Relaxed surfaces of NiTi4Ag4 (I4/mmm)

Miller indices refer to the conventional cell with roughly a = 2.9 Å, c = 34.3 Å. A slab's termination, or an adsorbate's site, needn't be the most stable one. Unless it was free, the lattice is the bulk crystal's, which may come from another functional.

A (001) slab (8 Ag, 2 Ni and 8 Ti atoms), relaxed in r2SCAN with the first 8 atoms held:
18
Lattice="4.1953 0 0 0 4.1956 0 0 0 29.3826" pbc="T T F"
Ag 0 0 6.142
Ag 2.098 2.098 6.142
Ag 2.098 0 8.071
Ag 0 2.098 8.071
Ag 0 0 10.064
Ag 2.098 2.098 10.064
Ti 2.098 0 12.042
Ti 0 2.098 12.042
Ti 0 0 13.882
Ti 2.098 2.098 13.882
Ni 2.098 0 15.435
Ni 0 2.098 15.435
Ti 0 0 16.957
Ti 2.098 2.098 16.957
Ti 2.098 0 18.805
Ti 0 2.098 18.805
Ag 0 0 20.773
Ag 2.098 2.098 20.773

A (001) slab with O added as an adsorbate (32 Ag, 8 Ni, 1 O and 32 Ti atoms), relaxed in r2SCAN with the first 32 atoms held:
73
Lattice="8.3905 0 0 0 8.3912 0 0 0 29.3826" pbc="T T F"
Ag 0 0 6.142
Ag 4.195 0 6.142
Ag 2.098 2.098 6.142
Ag 6.293 2.098 6.142
Ag 0 4.196 6.142
Ag 4.195 4.196 6.142
Ag 2.098 6.293 6.142
Ag 6.293 6.293 6.142
Ag 2.098 0 8.071
Ag 6.293 0 8.071
Ag 0 2.098 8.071
Ag 4.195 2.098 8.071
Ag 2.098 4.196 8.071
Ag 6.293 4.196 8.071
Ag 0 6.293 8.071
Ag 4.195 6.293 8.071
Ag 0 0 10.064
Ag 4.195 0 10.064
Ag 2.098 2.098 10.064
Ag 6.293 2.098 10.064
Ag 0 4.196 10.064
Ag 4.195 4.196 10.064
Ag 2.098 6.293 10.064
Ag 6.293 6.293 10.064
Ti 2.098 0 12.042
Ti 6.293 0 12.042
Ti 0 2.098 12.042
Ti 4.195 2.098 12.042
Ti 2.098 4.196 12.042
Ti 6.293 4.196 12.042
Ti 0 6.293 12.042
Ti 4.195 6.293 12.042
Ti 4.198 0 13.876
Ti 2.101 2.101 13.886
Ti 6.29 2.097 13.876
Ti 0.001 4.199 13.876
Ti 4.195 4.195 13.881
Ti 2.097 6.29 13.876
Ti 6.293 6.294 13.881
Ti 8.387 8.388 13.886
Ni 6.278 0.01 15.446
Ni 4.21 2.088 15.446
Ni 8.379 2.108 15.38
Ni 2.088 4.211 15.446
Ni 6.319 4.169 15.43
Ni 0.01 6.278 15.446
Ni 4.168 6.318 15.431
Ni 2.108 8.379 15.381
Ti 4.189 4.189 16.907
Ti 6.3 6.299 16.907
Ti 0.02 0.019 16.976
Ti 4.16 0.013 16.965
Ti 2.076 2.076 16.975
Ti 6.329 2.084 16.966
Ti 0.012 4.159 16.967
Ti 2.085 6.328 16.966
Ti 4.213 2.141 18.796
Ti 2.142 4.211 18.798
Ti 6.275 4.212 18.756
Ti 4.212 6.277 18.756
Ti 8.347 6.276 18.799
Ti 6.276 8.347 18.797
Ti 2.051 0.047 18.975
Ti 0.045 2.05 18.976
O 1.05 1.049 20.221
Ag 6.218 2.127 20.785
Ag 4.295 4.296 20.813
Ag 8.362 4.267 20.785
Ag 2.128 6.221 20.785
Ag 6.192 6.193 20.813
Ag 4.27 8.361 20.785
Ag 2.479 2.47 21.112
Ag 8.008 8.019 21.111

A (001) slab with O added as an adsorbate (32 Ag, 8 Ni, 1 O and 32 Ti atoms), relaxed in r2SCAN with the first 32 atoms held:
73
Lattice="8.3905 0 0 0 8.3912 0 0 0 29.3826" pbc="T T F"
Ag 0 0 6.142
Ag 4.195 0 6.142
Ag 2.098 2.098 6.142
Ag 6.293 2.098 6.142
Ag 0 4.196 6.142
Ag 4.195 4.196 6.142
Ag 2.098 6.293 6.142
Ag 6.293 6.293 6.142
Ag 2.098 0 8.071
Ag 6.293 0 8.071
Ag 0 2.098 8.071
Ag 4.195 2.098 8.071
Ag 2.098 4.196 8.071
Ag 6.293 4.196 8.071
Ag 0 6.293 8.071
Ag 4.195 6.293 8.071
Ag 0 0 10.064
Ag 4.195 0 10.064
Ag 2.098 2.098 10.064
Ag 6.293 2.098 10.064
Ag 0 4.196 10.064
Ag 4.195 4.196 10.064
Ag 2.098 6.293 10.064
Ag 6.293 6.293 10.064
Ti 2.098 0 12.042
Ti 6.293 0 12.042
Ti 0 2.098 12.042
Ti 4.195 2.098 12.042
Ti 2.098 4.196 12.042
Ti 6.293 4.196 12.042
Ti 0 6.293 12.042
Ti 4.195 6.293 12.042
Ti 4.195 0.002 13.879
Ti 2.103 2.098 13.884
Ti 6.288 2.098 13.884
Ti 0 4.201 13.884
Ti 4.195 4.193 13.879
Ti 2.095 6.293 13.879
Ti 6.295 6.293 13.879
Ti 0 8.386 13.884
Ni 2.072 0.025 15.436
Ni 6.318 0.025 15.436
Ni 0 2.098 15.375
Ni 2.072 4.17 15.436
Ni 6.318 4.17 15.436
Ni 4.195 6.293 15.421
Ni 4.195 2.098 15.467
Ni 0 6.293 15.467
Ti 4.195 0.012 16.916
Ti 4.195 4.184 16.916
Ti 2.086 6.293 16.916
Ti 6.304 6.293 16.916
Ti 0 0.041 17.001
Ti 2.057 2.098 17.001
Ti 6.333 2.098 17.001
Ti 0 4.155 17.001
Ti 4.195 6.293 18.748
Ti 4.195 2.098 18.79
Ti 2.14 4.238 18.794
Ti 6.25 4.238 18.794
Ti 0 6.293 18.79
Ti 2.14 8.348 18.794
Ti 6.25 8.348 18.794
Ti 0 2.098 19.088
Ag 2.335 2.098 20.781
Ag 6.056 2.098 20.781
Ag 4.195 4.257 20.789
Ag 0 4.433 20.781
Ag 2.159 6.293 20.789
Ag 6.232 6.293 20.789
Ag 0 8.154 20.781
Ag 4.195 8.33 20.789
O 0 2.098 20.934

A (001) slab (32 Ag, 8 Ni and 32 Ti atoms), relaxed in r2SCAN with the first 32 atoms held:
72
Lattice="8.3905 0 0 0 8.3912 0 0 0 29.3826" pbc="T T F"
Ag 0 0 6.142
Ag 4.195 0 6.142
Ag 2.098 2.098 6.142
Ag 6.293 2.098 6.142
Ag 0 4.196 6.142
Ag 4.195 4.196 6.142
Ag 2.098 6.293 6.142
Ag 6.293 6.293 6.142
Ag 2.098 0 8.071
Ag 6.293 0 8.071
Ag 0 2.098 8.071
Ag 4.195 2.098 8.071
Ag 2.098 4.196 8.071
Ag 6.293 4.196 8.071
Ag 0 6.293 8.071
Ag 4.195 6.293 8.071
Ag 0 0 10.064
Ag 4.195 0 10.064
Ag 2.098 2.098 10.064
Ag 6.293 2.098 10.064
Ag 0 4.196 10.064
Ag 4.195 4.196 10.064
Ag 2.098 6.293 10.064
Ag 6.293 6.293 10.064
Ti 2.098 0 12.042
Ti 6.293 0 12.042
Ti 0 2.098 12.042
Ti 4.195 2.098 12.042
Ti 2.098 4.196 12.042
Ti 6.293 4.196 12.042
Ti 0 6.293 12.042
Ti 4.195 6.293 12.042
Ti 0 0 13.883
Ti 4.195 0 13.882
Ti 2.098 2.098 13.883
Ti 6.293 2.098 13.882
Ti 0 4.196 13.882
Ti 4.196 4.196 13.883
Ti 2.098 6.293 13.882
Ti 6.293 6.293 13.882
Ni 6.292 0 15.432
Ni 4.196 2.098 15.433
Ni 8.389 2.097 15.431
Ni 2.098 4.196 15.432
Ni 6.293 4.194 15.433
Ni 0 6.293 15.433
Ni 4.194 6.293 15.434
Ni 2.097 8.39 15.432
Ti 4.196 0 16.953
Ti 2.097 2.096 16.953
Ti 6.294 2.097 16.954
Ti 0 4.194 16.954
Ti 4.195 4.195 16.953
Ti 2.097 6.292 16.953
Ti 6.293 6.293 16.953
Ti 0 8.39 16.955
Ti 2.096 0 18.807
Ti 0 2.097 18.808
Ti 4.195 2.098 18.807
Ti 2.099 4.195 18.807
Ti 6.291 4.196 18.807
Ti -0.001 6.293 18.807
Ti 4.195 6.293 18.806
Ti 6.293 8.39 18.807
Ag 2.1 2.1 20.773
Ag 6.293 2.097 20.771
Ag 0.001 4.195 20.771
Ag 4.196 4.197 20.773
Ag 2.099 6.292 20.771
Ag 6.291 6.293 20.773
Ag 4.196 8.39 20.771
Ag 8.388 8.389 20.772
